Relaxed point defects in Y3BiS6 (P21/m)

Each is one defect in a periodic cell, named by the atoms that it adds and removes. Nearby atoms may have rearranged, and its site needn't be the most stable one. Unless it was free, the lattice is the bulk crystal's, which may come from another functional.

Zr in place of one Y atom (Bi16S96Y47Zr, charge +1), relaxed in r2SCAN:
160
Lattice="-7.4648 8.0263 -10.7318 -7.4648 -8.0263 -10.7318 -14.849 8.0263 10.735" pbc="T T T"
Y -14.789 1.005 -19.677
S -13.345 -0.997 -18.479
S -16.121 1.003 -17.316
Y -14.83 -0.997 -16.106
Y -14.829 3.005 -16.105
S -12.556 1.005 -15.753
S -12.591 -2.99 -15.716
S -17.387 3.022 -14.879
Bi -11.435 -1.006 -14.185
Bi -11.434 3.014 -14.187
S -20.18 5.001 -13.711
S -14.276 -0.869 -13.398
S -14.279 2.881 -13.395
Y -18.714 3.014 -12.525
S -11.805 -2.997 -11.702
S -11.846 1.006 -11.703
S -22.951 5.018 -11.694
S -11.809 5.016 -11.703
Zr -14.436 1.005 -11.615
Y -14.528 4.973 -11.625
S -17.069 1.004 -11.441
S -17.222 5.027 -11.403
S -8.852 -5.014 -10.052
S -8.842 -0.993 -10.051
S -19.959 2.981 -10.061
S -8.846 3.001 -10.053
S -19.993 7.02 -10.041
S -8.852 7.02 -10.049
S -14.294 -0.863 -9.862
S -14.296 2.875 -9.862
Y -11.56 -4.994 -9.846
Y -11.546 -0.997 -9.849
Y -22.674 3.013 -9.841
Y -11.548 3.007 -9.849
S -25.432 7.028 -9.754
Y -22.699 7.029 -9.841
S -14.29 7.007 -9.765
Y -11.562 7.008 -9.837
Y -18.41 1.004 -8.953
Y -7.318 -3.018 -8.942
Y -7.304 1.006 -8.937
Y -18.466 5.016 -8.944
Y -7.32 5.021 -8.941
Y -18.472 9.031 -8.937
S -11.838 -2.984 -8.012
S -11.812 1.006 -8.009
S -22.96 5.018 -8.005
S -11.839 4.992 -8.011
S -22.97 9.031 -8.005
S -11.808 9.035 -8.009
S -5.88 -5.024 -7.746
S -17.002 -1.01 -7.742
S -5.877 -1.012 -7.742
S -17.004 3.019 -7.742
S -5.877 3.021 -7.74
S -17.034 7.023 -7.73
Bi -25.684 4.971 -7.376
Bi -25.721 9.031 -7.394
Bi -14.525 9.031 -7.364
Bi -14.568 -3.061 -7.272
Bi -14.544 1.005 -7.304
Bi -14.571 5.069 -7.268
S -8.667 -3.02 -6.591
S -19.803 1.004 -6.612
S -8.675 1.004 -6.6
S -19.82 5.015 -6.589
S -8.666 5.026 -6.589
S -19.829 9.029 -6.587
S -13.506 -1.008 -5.709
S -13.506 3.017 -5.707
S -24.645 7.021 -5.742
S -13.498 7.027 -5.713
S -24.644 11.04 -5.74
S -13.498 11.035 -5.712
Y -18.535 -0.999 -5.387
Y -7.396 -1.002 -5.399
Y -18.535 3.007 -5.386
Y -7.393 3.007 -5.392
Y -18.54 7.027 -5.377
Y -18.541 11.033 -5.38
Y -11.223 -3 -5.346
Y -11.235 1.006 -5.341
Y -22.38 5.02 -5.336
Y -11.222 5.008 -5.345
Y -22.383 9.03 -5.341
Y -11.195 9.031 -5.339
S -16.279 -3.017 -4.97
S -5.131 -3.029 -4.981
S -16.272 1.005 -4.982
S -5.133 1.004 -4.988
S -16.279 5.026 -4.97
S -16.271 9.031 -4.986
S -9.943 -0.996 -4.138
S -21.095 3.014 -4.132
S -9.942 3.005 -4.136
S -21.096 7.029 -4.129
S -9.922 7.013 -4.148
S -21.096 11.032 -4.13
Bi -4.123 3.004 -3.354
Bi -15.238 -0.998 -3.341
Bi -4.147 -0.998 -3.326
Bi -15.235 3.007 -3.342
Bi -15.253 7.038 -3.336
Bi -15.253 11.025 -3.337
S -12.734 1.005 -2.978
S -23.897 5.04 -2.983
S -12.713 5.034 -2.979
S -23.906 9.03 -2.973
S -12.685 9.03 -2.975
S -23.895 13.016 -2.982
S -17.964 -1.006 -2.716
S -6.834 -1.021 -2.717
S -17.962 3.014 -2.715
S -6.827 3.028 -2.713
S -17.966 7.027 -2.7
S -17.967 11.032 -2.702
Y -11.301 -1.007 -1.784
Y -22.464 3.007 -1.781
Y -11.299 3.016 -1.784
Y -22.437 7.021 -1.77
Y -11.248 7.02 -1.794
Y -22.436 11.04 -1.77
S -15.494 1.004 -0.966
S -4.354 0.999 -0.97
S -15.485 5.018 -0.962
S -15.479 9.03 -0.96
Y -18.231 1.004 -0.882
Y -7.087 1.005 -0.866
Y -18.221 5.011 -0.869
Y -7.058 5.063 -0.899
Y -18.215 9.03 -0.858
Y -18.223 13.047 -0.872
S -20.936 1.002 -0.679
S -9.784 1.003 -0.675
S -20.928 5.014 -0.675
S -9.755 5.009 -0.671
S -20.92 9.029 -0.67
S -20.93 13.05 -0.675
S -12.53 3.015 0.69
S -12.492 7.051 0.671
Y -15.235 3.007 0.891
Y -15.207 7.022 0.892
S -17.968 3.003 0.977
S -6.824 3.027 0.961
S -17.949 7.016 0.989
S -17.95 11.045 0.986
Y -10.999 5.017 1.788
S -15.494 5.017 2.727
S -15.485 9.03 2.727
S -9.567 3.01 3.001
Bi -18.217 5.068 3.364
Bi -18.201 9.024 3.401
S -12.356 5.019 4.141
S -17.193 7.022 5.016
S -17.195 11.038 5.015
Y -14.914 5.015 5.396
Y -14.912 9.033 5.399
S -13.632 7.024 6.599
S -16.425 9.035 7.747
Y -15.005 7.028 8.949

Zr in place of one Y atom (Bi6S36Y17Zr, charge +1), loosely relaxed in HSE06:
60
Lattice="-11.1569 0 0.0016 3.6921 0 -10.7334 0 -12.0394 0" pbc="T T T"
S 2.333 -9.057 -10.069
S 2.333 -0.971 -10.069
S 2.294 -5.015 -10.034
S -3.135 -9.177 -9.874
S -3.136 -0.858 -9.873
Y -0.392 -9.045 -9.829
S -3.158 -5.016 -9.771
Y -0.438 -5.019 -9.804
Y -0.391 -0.994 -9.83
Y -7.277 -11.033 -8.945
Y -7.337 -7.027 -8.941
Y -7.338 -3.002 -8.941
S -0.69 -11.04 -7.994
S -0.732 -7.05 -7.997
S -0.73 -2.988 -7.997
S -5.862 -9.021 -7.733
S -5.897 -5.014 -7.702
S -5.862 -1.007 -7.732
Bi -3.441 -11.039 -7.311
Bi -3.433 -6.953 -7.251
Bi -3.432 -3.08 -7.256
S -8.641 -11.03 -6.594
S -8.678 -7.04 -6.581
S -8.679 -2.98 -6.582
S -2.373 -9.022 -5.72
S -2.413 -5.015 -5.689
S -2.372 -1.008 -5.72
Y -7.369 -9.036 -5.365
Y -7.444 -5.008 -5.4
Y -7.369 -0.981 -5.366
Y -0.052 -11.042 -5.348
Y -0.078 -7.047 -5.34
Y -0.077 -3.001 -5.34
S -5.086 -11.039 -4.991
S -5.147 -7.044 -4.931
S -5.146 -2.996 -4.933
S 1.223 -9.04 -4.153
S 1.223 -1.003 -4.152
S 1.168 -5.022 -4.142
Bi -3.97 -9.031 -3.43
Bi -3.97 -1.014 -3.429
Bi -4.258 -5.022 -3.233
S -1.563 -11.037 -2.98
S -1.585 -7.076 -2.99
S -1.585 -2.958 -2.991
S -6.801 -9.149 -2.655
S -6.879 -5.019 -2.708
S -6.801 -0.885 -2.656
Y -0.089 -9.029 -1.784
Y -0.201 -5.018 -1.784
Y -0.09 -1.006 -1.785
S -4.39 -11.039 -0.959
S -4.377 -7.013 -0.95
S -4.378 -3.024 -0.952
Zr -6.973 -11.036 -0.896
Y -7.098 -7.07 -0.867
Y -7.098 -2.964 -0.87
S -9.619 -11.038 -0.699
S -9.801 -6.997 -0.67
S -9.801 -3.038 -0.669

Zr in place of one Y atom (Bi6S36Y17Zr, atomic moments summing to 0.6 μB), loosely relaxed in HSE06:
60
Lattice="-11.1569 0 0.0016 3.6921 0 -10.7334 0 -12.0394 0" pbc="T T T"
S 2.326 -9.058 -10.066
S 2.327 -0.969 -10.066
S 2.28 -5.012 -10.04
S -3.133 -9.19 -9.856
S -3.129 -0.855 -9.87
Y -0.394 -9.041 -9.841
S -3.155 -5.024 -9.788
Y -0.447 -5.022 -9.822
Y -0.398 -1.002 -9.843
Y -7.262 -11.033 -8.938
Y -7.339 -7.018 -8.934
Y -7.334 -3.007 -8.933
S -0.65 -11.034 -7.984
S -0.716 -7.041 -7.999
S -0.709 -2.991 -7.997
S -5.894 -9.006 -7.736
S -5.918 -5.016 -7.711
S -5.89 -1.014 -7.736
Bi -3.299 -11.018 -7.308
Bi -3.375 -6.96 -7.242
Bi -3.357 -3.025 -7.228
S -8.655 -11.032 -6.598
S -8.701 -7.037 -6.585
S -8.696 -2.989 -6.584
S -2.351 -9.011 -5.721
S -2.386 -5.032 -5.692
S -2.348 -1.032 -5.718
Y -7.381 -9.032 -5.384
Y -7.442 -5.014 -5.406
Y -7.378 -0.991 -5.384
Y -0.058 -11.041 -5.316
Y -0.092 -7.043 -5.326
Y -0.087 -2.999 -5.324
S -5.107 -11.037 -4.996
S -5.17 -7.023 -4.941
S -5.168 -2.998 -4.937
S 1.23 -9.035 -4.143
S 1.177 -5.022 -4.138
S 1.232 -1.006 -4.141
Bi -4.083 -9.066 -3.453
Bi -4.097 -1.016 -3.437
Bi -4.275 -5.043 -3.287
S -1.548 -11.041 -2.969
S -1.561 -7.065 -2.972
S -1.558 -2.979 -2.974
S -6.799 -9.135 -2.681
S -6.881 -5.022 -2.705
S -6.8 -0.908 -2.678
Y -0.105 -9.035 -1.785
Y -0.19 -5.022 -1.778
Y -0.105 -1.005 -1.784
S -4.394 -11.029 -0.957
Zr -6.98 -11.015 -0.894
Y -7.091 -7.075 -0.864
S -4.376 -7.018 -0.943
Y -7.091 -2.953 -0.863
S -4.374 -3.011 -0.944
S -9.618 -11.04 -0.697
S -9.792 -7.015 -0.66
S -9.793 -3.028 -0.661

Zr in place of one Y atom (Bi6S36Y17Zr, charge -1), relaxed in HSE06:
60
Lattice="-11.1569 0 0.0016 3.6921 0 -10.7334 0 -12.0394 0" pbc="T T T"
S 2.356 -9.036 -10.083
S 2.356 -0.989 -10.088
S 2.293 -5.016 -10.03
Y -0.333 -9.065 -9.825
S -3.053 -8.983 -9.841
S -3.146 -5.019 -9.829
Y -0.461 -5.02 -9.825
S -3.051 -1.051 -9.845
Y -0.332 -0.978 -9.828
Y -7.274 -11.034 -8.993
Y -7.334 -6.998 -8.924
Y -7.339 -3.032 -8.927
Bi -4.014 -11.037 -8.24
S -0.545 -11.042 -8.091
S -0.654 -7.039 -7.983
S -0.655 -2.997 -7.982
S -5.905 -9.021 -7.701
S -5.937 -5.013 -7.734
S -5.916 -1.011 -7.71
Bi -3.294 -7.089 -7.179
Bi -3.296 -2.942 -7.175
S -8.628 -11.027 -6.585
S -8.665 -2.954 -6.552
S -8.664 -7.066 -6.549
S -2.37 -5.014 -5.664
S -2.245 -8.879 -5.598
S -2.249 -1.153 -5.59
Y -0.195 -11.04 -5.445
Y -7.408 -5.006 -5.424
Y -7.401 -9.066 -5.288
Y -0.092 -7.045 -5.281
Y -0.097 -2.995 -5.281
Y -7.402 -0.95 -5.291
S -5.101 -11.044 -4.978
S -5.145 -7.063 -4.923
S -5.153 -2.978 -4.917
S 1.18 -9.092 -4.164
S 1.182 -0.946 -4.169
S 1.233 -5.018 -4.122
Bi -4.072 -9.108 -3.432
Bi -4.077 -0.948 -3.427
Bi -4.142 -5.031 -3.227
S -1.627 -11.035 -2.982
S -1.542 -6.969 -2.891
S -1.538 -3.059 -2.89
S -6.823 -5.024 -2.753
S -6.855 -9.172 -2.59
S -6.863 -0.863 -2.587
Y -0.142 -9.002 -1.822
Y -0.095 -5.015 -1.751
Y -0.137 -1.029 -1.824
S -4.335 -6.999 -0.959
S -4.348 -3.046 -0.965
S -4.497 -11.039 -0.925
Y -7.06 -7.021 -0.92
Y -7.061 -3.015 -0.923
S -9.726 -11.033 -0.802
Zr -7.136 -11.038 -0.665
S -9.762 -7.046 -0.635
S -9.762 -2.986 -0.636

Zr in place of one Y atom (Bi6S36Y17Zr, charge -3), relaxed in HSE06:
60
Lattice="-11.1569 0 0.0016 3.6921 0 -10.7334 0 -12.0394 0" pbc="T T T"
S 2.378 -9.089 -10.084
S 2.229 -4.972 -10.123
S 2.396 -0.924 -10.088
S -3.083 -9.172 -9.909
S -3.107 -0.889 -9.887
Y -0.339 -9.031 -9.769
S -3.179 -5.05 -9.825
Y -0.513 -5.043 -9.741
Y -0.332 -1.03 -9.738
Y -7.469 -6.933 -8.974
Y -7.128 -11.014 -8.921
Y -7.429 -3.041 -8.949
Bi -4.177 -11.047 -8.055
S -0.497 -11.047 -8.071
S -0.754 -7.07 -7.945
S -0.714 -3.008 -7.925
S -5.923 -8.67 -7.792
S -5.963 -4.993 -7.824
S -5.904 -1.252 -7.69
Bi -3.577 -7.043 -7.072
Bi -3.51 -2.919 -6.973
S -8.663 -11.04 -6.646
S -8.784 -6.965 -6.621
S -8.704 -2.961 -6.572
S -2.321 -8.966 -5.663
S -2.397 -5.014 -5.592
Y -0.106 -11.087 -5.472
S -5.549 -10.86 -5.495
S -2.233 -1.101 -5.543
Y -7.47 -8.979 -5.426
Y -7.371 -4.986 -5.45
Y -0.17 -7.04 -5.284
Y -0.094 -3.013 -5.266
Y -7.359 -0.961 -5.329
S -5.284 -6.878 -4.958
S -5.224 -3.077 -4.889
S 1.155 -9.077 -4.202
S 1.26 -0.982 -4.171
S 1.248 -5.046 -4.15
Bi -4.102 -9.64 -3.706
Bi -4.224 -5.023 -3.276
Bi -3.594 -0.5 -3.16
S -1.33 -11.111 -2.884
S -1.473 -7.017 -2.855
S -1.403 -3.053 -2.844
S -6.91 -9.205 -2.684
S -6.873 -5.02 -2.711
S -6.761 -0.873 -2.644
Y -0.032 -8.969 -1.756
Y -0.047 -5.043 -1.782
Y 0.056 -1.096 -1.739
Zr -6.988 -11.061 -0.934
Y -7.003 -7.068 -0.887
S -4.338 -7.015 -0.868
Y -6.99 -3.002 -0.86
S -4.36 -11.065 -0.825
S -4.335 -3.067 -0.838
S -9.589 -11.034 -0.738
S -9.715 -7.031 -0.61
S -9.683 -3.062 -0.575

Zr in place of one Y atom (Bi6S36Y17Zr, charge -2, atomic moments summing to 0.6 μB), relaxed in HSE06:
60
Lattice="-11.1569 0 0.0016 3.6921 0 -10.7334 0 -12.0394 0" pbc="T T T"
S -3.203 -9.252 -10.096
S 2.272 -9.029 -10.097
S 2.25 -0.975 -10.097
S 2.247 -4.987 -10.033
S -3.169 -0.929 -9.966
Y -0.441 -9.073 -9.869
Y -0.486 -1.005 -9.876
S -3.169 -4.997 -9.825
Y -0.489 -5.042 -9.832
Y -7.378 -11.067 -8.968
Y -7.395 -6.962 -8.936
Y -7.388 -2.98 -8.904
S -0.777 -10.986 -8.016
S -0.633 -7.129 -7.989
S -0.668 -3.002 -8.004
S -6.055 -9.034 -7.823
S -5.994 -1.002 -7.761
Bi -3.54 -10.448 -7.724
S -5.984 -4.976 -7.746
Bi -3.305 -3.194 -7.274
Bi -3.217 -7.541 -7.161
S -8.728 -11.002 -6.6
S -8.692 -6.998 -6.544
S -8.736 -2.972 -6.549
S -2.26 -1.081 -5.781
S -2.216 -4.876 -5.6
Y -7.401 -9.025 -5.385
Y -7.403 -4.967 -5.411
Y -7.396 -0.961 -5.426
Y -0.14 -10.981 -5.34
S -2.01 -8.865 -5.263
Y -0.141 -2.964 -5.27
Y -0.072 -6.973 -5.235
S -5.045 -10.933 -5.059
S -5.104 -3.028 -4.992
S -5.13 -7.124 -4.949
S 1.258 -9.016 -4.098
S 1.24 -4.943 -4.072
S 1.205 -0.935 -4.148
Bi -3.813 -0.97 -3.677
Bi -4.122 -4.985 -3.418
Bi -4.214 -9.062 -3.345
S -1.548 -11.056 -2.919
S -1.551 -2.924 -2.859
S -1.524 -6.888 -2.8
S -6.801 -5.046 -2.761
S -6.809 -0.976 -2.784
S -6.855 -9.132 -2.697
Y -0.135 -8.976 -1.785
Y -0.056 -0.969 -1.768
Y -0.113 -4.942 -1.726
Zr -7.011 -11.211 -1.062
S -4.429 -11.064 -0.991
Y -7.043 -2.975 -0.957
S -4.402 -7.05 -0.926
Y -7.095 -7.001 -0.906
S -4.35 -3.053 -0.925
S -9.655 -10.996 -0.682
S -9.784 -7.001 -0.615
S -9.755 -2.966 -0.589

Ti in place of one Y atom (Bi6S36TiY17, charge -1, atomic moments summing to 1.6 μB), loosely relaxed in r2SCAN:
60
Lattice="-11.1569 0 0.0016 3.6921 0 -10.7334 0 -12.0394 0" pbc="T T T"
S 2.313 -9.061 -10.067
S 2.274 -5.019 -10.058
S 2.312 -0.979 -10.064
Y -0.407 -9.044 -9.884
Y -0.446 -5.024 -9.859
Y -0.415 -0.996 -9.887
S -3.12 -9.16 -9.813
S -3.155 -5.028 -9.805
S -3.115 -0.919 -9.817
Y -7.238 -11.039 -8.985
Y -7.341 -7.028 -8.951
Y -7.336 -3.012 -8.951
S -0.593 -11.034 -8.028
S -0.665 -7.036 -8.04
S -0.656 -2.996 -8.035
S -5.881 -9.008 -7.753
S -5.915 -5.025 -7.754
S -5.883 -1.03 -7.753
Bi -3.263 -10.95 -7.454
Bi -3.391 -6.961 -7.308
Bi -3.363 -2.897 -7.332
S -8.651 -11.039 -6.62
S -8.691 -7.039 -6.595
S -8.687 -2.998 -6.596
S -2.331 -9.007 -5.749
S -2.356 -5.018 -5.728
S -2.321 -1.001 -5.745
Y -7.376 -9.047 -5.379
Y -7.41 -5.02 -5.401
Y -7.376 -0.991 -5.377
Y -0.058 -11.039 -5.339
Y -0.101 -7.035 -5.346
Y -0.094 -3.001 -5.34
S -5.113 -11.046 -5.03
S -5.166 -7.027 -4.986
S -5.164 -3.008 -4.98
S 1.231 -9.034 -4.153
S 1.199 -5.022 -4.152
S 1.232 -1.006 -4.149
Bi -4.181 -9.126 -3.328
Bi -4.179 -5.049 -3.348
Bi -4.199 -0.995 -3.32
S -1.545 -11.04 -2.982
S -1.546 -7.051 -2.972
S -1.546 -2.996 -2.975
S -6.827 -9.148 -2.686
S -6.849 -5.029 -2.706
S -6.834 -0.898 -2.679
Y -0.091 -9.059 -1.779
Y -0.17 -5.023 -1.8
Y -0.096 -0.985 -1.776
S -4.42 -11.033 -1.024
S -4.347 -7.034 -0.991
S -4.348 -3.006 -0.994
Y -7.079 -7.108 -0.871
Y -7.083 -2.942 -0.87
Ti -6.988 -11.019 -0.845
S -9.658 -11.043 -0.7
S -9.769 -7.015 -0.669
S -9.773 -3.031 -0.672

Ti in place of one Y atom (Bi6S36TiY17, atomic moments summing to 0.9 μB), loosely relaxed in r2SCAN:
60
Lattice="-11.1569 0 0.0016 3.6921 0 -10.7334 0 -12.0394 0" pbc="T T T"
S 2.338 -9.08 -10.083
S 2.278 -5.017 -10.053
S 2.338 -0.954 -10.083
S -3.101 -9.219 -9.883
Y -0.381 -9.03 -9.871
Y -0.383 -1.01 -9.872
S -3.1 -0.815 -9.881
S -3.156 -5.015 -9.792
Y -0.445 -5.02 -9.818
Y -7.215 -11.037 -8.979
Y -7.352 -7.026 -8.95
Y -7.352 -3.008 -8.949
S -0.595 -11.039 -8.021
S -0.7 -7.054 -8.028
S -0.699 -2.983 -8.027
S -5.858 -8.996 -7.761
S -5.857 -1.038 -7.76
S -5.907 -5.018 -7.731
Bi -3.292 -11.038 -7.52
Bi -3.446 -6.996 -7.265
Bi -3.444 -3.03 -7.268
S -8.633 -11.033 -6.629
S -8.689 -7.041 -6.592
S -8.689 -2.988 -6.593
S -2.345 -9.018 -5.742
S -2.391 -5.016 -5.705
S -2.345 -1.013 -5.742
Y -7.369 -9.045 -5.374
Y -7.436 -5.013 -5.395
Y -7.371 -0.981 -5.374
Y -0.052 -11.045 -5.334
Y -0.1 -7.054 -5.349
Y -0.1 -2.997 -5.348
S -5.101 -11.037 -5.046
S -5.168 -7.037 -4.958
S -5.17 -2.999 -4.958
S 1.236 -9.039 -4.16
S 1.179 -5.024 -4.156
S 1.235 -1.009 -4.16
Bi -4.102 -9.079 -3.391
Bi -4.11 -0.952 -3.39
Bi -4.205 -5.014 -3.263
S -1.557 -11.04 -2.966
S -1.562 -7.058 -2.971
S -1.561 -2.983 -2.972
S -6.818 -9.149 -2.663
S -6.865 -5.016 -2.702
S -6.821 -0.881 -2.665
Y -0.075 -9.045 -1.793
Y -0.177 -5.021 -1.796
Y -0.075 -0.996 -1.794
S -4.448 -11.036 -1.009
S -4.365 -7.016 -0.975
S -4.366 -3.023 -0.976
Ti -6.954 -11.027 -0.914
Y -7.098 -7.095 -0.871
Y -7.099 -2.934 -0.872
S -9.579 -11.041 -0.73
S -9.784 -7.01 -0.663
S -9.784 -3.031 -0.663

Ti in place of one Y atom (Bi6S36TiY17, charge +1), loosely relaxed in r2SCAN:
60
Lattice="-11.1569 0 0.0016 3.6921 0 -10.7334 0 -12.0394 0" pbc="T T T"
S 2.347 -9.077 -10.109
S 2.334 -0.942 -10.081
S -3.133 -9.255 -9.953
S 2.272 -5.002 -10.045
Y -0.368 -9.022 -9.872
S -3.129 -0.75 -9.933
S -3.177 -5.016 -9.792
Y -0.461 -5.022 -9.797
Y -0.395 -0.983 -9.842
Y -7.225 -11.026 -8.978
Y -7.369 -7.023 -8.959
Y -7.357 -2.993 -8.956
S -0.644 -11.015 -8.026
S -0.744 -7.064 -8.041
S -0.727 -2.969 -8.015
S -5.833 -8.982 -7.772
S -5.841 -1.016 -7.76
S -5.896 -5.022 -7.715
Bi -3.388 -11.121 -7.391
Bi -3.589 -6.909 -7.226
Bi -3.458 -3.024 -7.209
S -8.621 -11.009 -6.632
S -8.671 -7.043 -6.592
S -8.686 -2.972 -6.597
S -2.325 -9.018 -5.762
S -2.415 -4.995 -5.678
S -2.365 -0.992 -5.706
Y -0.04 -11.029 -5.368
Y -7.336 -9.042 -5.352
Y -0.084 -7.048 -5.394
Y -7.452 -5 -5.391
Y -7.376 -0.962 -5.375
Y -0.097 -2.99 -5.345
S -5.102 -11.01 -5.012
S -5.17 -7.045 -4.909
S -5.207 -2.973 -4.929
S 1.248 -9.026 -4.181
S 1.156 -5.027 -4.158
S 1.226 -0.989 -4.159
Bi -3.749 -9.037 -3.466
Bi -4.181 -0.927 -3.315
Bi -4.241 -4.977 -3.22
S -1.557 -10.986 -2.965
S -1.569 -7.098 -2.992
S -1.57 -2.968 -2.972
S -6.898 -4.996 -2.702
S -6.877 -9.244 -2.594
S -6.851 -0.813 -2.631
Y 0.004 -9.037 -1.79
Y -0.198 -5.001 -1.792
Y -0.087 -0.997 -1.795
S -4.456 -11.038 -1.01
S -4.365 -6.998 -0.975
S -4.39 -3 -0.969
Ti -6.946 -10.924 -0.899
Y -7.092 -7.071 -0.898
Y -7.119 -2.931 -0.852
S -9.536 -11.052 -0.722
S -9.781 -6.976 -0.665
S -9.803 -3.023 -0.672

Ti in place of one Y atom (Bi6S36TiY17, charge -3, atomic moments summing to 1.6 μB), loosely relaxed in r2SCAN:
60
Lattice="-11.1569 0 0.0016 3.6921 0 -10.7334 0 -12.0394 0" pbc="T T T"
S 2.335 -9.012 -10.066
S 2.238 -4.983 -10.115
S 2.308 -0.912 -10.1
Y -0.383 -9.04 -9.877
Y -0.372 -1.06 -9.895
S -3.088 -9.101 -9.753
Y -0.488 -5.077 -9.786
S -3.2 -4.974 -9.783
S -3.101 -0.96 -9.772
Y -7.353 -6.951 -8.96
Y -7.414 -2.945 -8.988
Y -7.29 -10.996 -8.899
S -0.666 -7.077 -8.052
S -0.41 -11.176 -8.02
S -0.736 -3.044 -8.01
S -6.045 -4.89 -7.803
S -5.94 -1.012 -7.807
S -5.924 -8.932 -7.714
Bi -2.997 -11.204 -7.498
Bi -3.452 -3.2 -7.286
Bi -3.741 -7.194 -6.803
S -8.813 -2.857 -6.677
S -8.638 -10.929 -6.551
S -8.708 -7.003 -6.617
S -1.653 -9.493 -5.781
S -2.387 -1.141 -5.75
S -2.443 -5.027 -5.63
Y -0.041 -7.171 -5.438
Y -7.578 -4.868 -5.443
Y -7.393 -0.934 -5.431
Y -7.359 -8.94 -5.274
Y -0.158 -2.929 -5.347
Ti 0.182 -10.991 -5.182
S -5.1 -11.016 -5.093
S -5.587 -6.642 -4.971
S -5.255 -2.946 -4.976
S 1.102 -5.006 -4.215
S 1.312 -9.029 -4.08
Bi -3.51 -8.858 -4.08
S 1.264 -1.001 -4.149
Bi -4.16 -0.796 -3.402
Bi -4.406 -4.909 -3.23
S -1.421 -11.089 -3.015
S -1.528 -7.093 -3.044
S -1.567 -2.966 -2.94
S -7.027 -4.951 -2.671
S -6.832 -0.978 -2.729
S -6.827 -8.965 -2.648
Y -0.079 -9.077 -1.79
Y -0.191 -4.998 -1.832
Y -0.083 -0.994 -1.815
S -4.275 -11.102 -0.964
S -4.353 -6.958 -0.959
S -4.387 -3.049 -0.973
Y -6.996 -10.967 -0.947
Y -7.066 -7.05 -0.819
Y -7.103 -2.976 -0.814
S -9.8 -6.984 -0.687
S -9.794 -3.041 -0.689
S -9.718 -11.042 -0.627

Ti in place of one Y atom (Bi6S36TiY17, charge -2, atomic moments summing to 0.9 μB), loosely relaxed in r2SCAN:
60
Lattice="-11.1569 0 0.0016 3.6921 0 -10.7334 0 -12.0394 0" pbc="T T T"
S 2.337 -9.081 -10.104
S 2.26 -5.015 -10.13
S 2.336 -0.958 -10.098
S -3.168 -5.017 -9.8
Y -0.457 -5.021 -9.817
S -3.07 -9.051 -9.695
Y -0.349 -8.969 -9.683
Y -0.349 -1.072 -9.677
S -3.071 -0.985 -9.69
Y -7.398 -7.007 -8.999
Y -7.395 -3.027 -8.997
Y -7.261 -11.036 -8.945
S -0.738 -6.968 -7.937
S -5.969 -5.017 -7.876
S -0.742 -3.073 -7.936
S -5.919 -8.938 -7.827
S -5.913 -1.095 -7.817
S -0.464 -11.036 -7.675
Bi -3.111 -11.03 -7.367
Bi -3.581 -7.013 -7.207
Bi -3.585 -2.99 -7.203
S -8.662 -11.04 -6.601
S -8.736 -7.052 -6.641
S -8.734 -2.971 -6.636
S -2.448 -8.963 -5.706
S -2.429 -5.017 -5.655
S -2.455 -1.062 -5.702
Y -7.419 -5.012 -5.456
Y -7.326 -9 -5.411
Y -7.319 -1.024 -5.403
S -5.353 -11.026 -5.344
Y -0.137 -7.066 -5.331
Y -0.13 -2.981 -5.336
Ti 0.341 -11.057 -5.212
S -5.319 -6.884 -5.048
S -5.311 -3.131 -5.039
S 1.269 -9.088 -4.206
S 1.188 -5.024 -4.207
S 1.28 -0.964 -4.186
Bi -4.116 -9.5 -3.38
Bi -4.247 -5.003 -3.424
Bi -4.075 -0.446 -3.328
S -1.25 -11.054 -3.209
S -1.503 -7.054 -2.942
S -1.493 -2.993 -2.947
S -6.8 -9.108 -2.69
S -6.907 -5.012 -2.698
S -6.782 -0.919 -2.688
Y -0.069 -9.028 -1.805
Y -0.11 -5.024 -1.823
Y -0.071 -1.018 -1.794
S -4.318 -7.051 -0.862
Y -7.003 -7.037 -0.85
Y -7.002 -2.99 -0.851
S -4.317 -2.992 -0.858
Y -6.985 -11.037 -0.807
S -9.729 -7.04 -0.685
S -9.73 -3.007 -0.683
S -9.708 -11.041 -0.648
S -4.256 -11.047 -0.601

Ti in place of one Y atom (Bi6S36TiY17, charge +1), loosely relaxed in HSE06:
60
Lattice="-11.1569 0 0.0016 3.6921 0 -10.7334 0 -12.0394 0" pbc="T T T"
S 2.349 -9.081 -10.14
S 2.334 -0.952 -10.079
S 2.272 -4.997 -10.043
S -3.13 -9.261 -9.942
Y -0.366 -9.006 -9.89
S -3.123 -0.749 -9.913
S -3.188 -5.011 -9.77
Y -0.471 -5.034 -9.781
Y -0.395 -0.981 -9.848
Y -7.229 -11.022 -8.979
Y -7.391 -7.038 -8.957
Y -7.357 -2.991 -8.953
S -0.756 -7.075 -8.056
S -0.654 -11.015 -8.042
S -0.727 -2.965 -8.005
S -5.856 -8.976 -7.773
S -5.856 -1.015 -7.764
S -5.907 -5.042 -7.704
Bi -3.366 -11.214 -7.458
Bi -3.676 -6.829 -7.2
Bi -3.389 -3.023 -7.199
S -8.618 -11.008 -6.629
S -8.663 -7.047 -6.58
S -8.685 -2.981 -6.595
S -2.274 -9.012 -5.837
S -2.431 -4.986 -5.677
S -2.369 -0.996 -5.721
Y -0.015 -11.024 -5.389
Y -7.309 -9.049 -5.359
Y -0.069 -7.054 -5.427
Y -7.456 -5.003 -5.389
Y -7.375 -0.967 -5.393
Y -0.086 -2.99 -5.326
S -5.104 -11.017 -5.013
S -5.165 -7.04 -4.886
S -5.222 -2.962 -4.915
S 1.262 -9.023 -4.215
S 1.153 -5.04 -4.163
S 1.225 -0.983 -4.164
Bi -3.514 -9.029 -3.55
Bi -4.3 -0.89 -3.316
Bi -4.328 -4.956 -3.157
S -1.516 -10.956 -2.986
S -1.527 -7.13 -3.009
S -1.543 -2.972 -2.974
S -6.928 -5.002 -2.683
S -6.99 -9.258 -2.552
S -6.879 -0.821 -2.622
Y 0.089 -9.051 -1.786
Y -0.201 -4.988 -1.789
Y -0.088 -1.007 -1.791
S -4.481 -11.043 -0.997
S -4.38 -6.965 -0.967
S -4.413 -3.015 -0.958
Ti -6.914 -10.864 -0.903
Y -7.09 -7.085 -0.869
Y -7.127 -2.934 -0.812
S -9.557 -11.087 -0.695
S -9.78 -6.955 -0.651
S -9.809 -3.027 -0.667
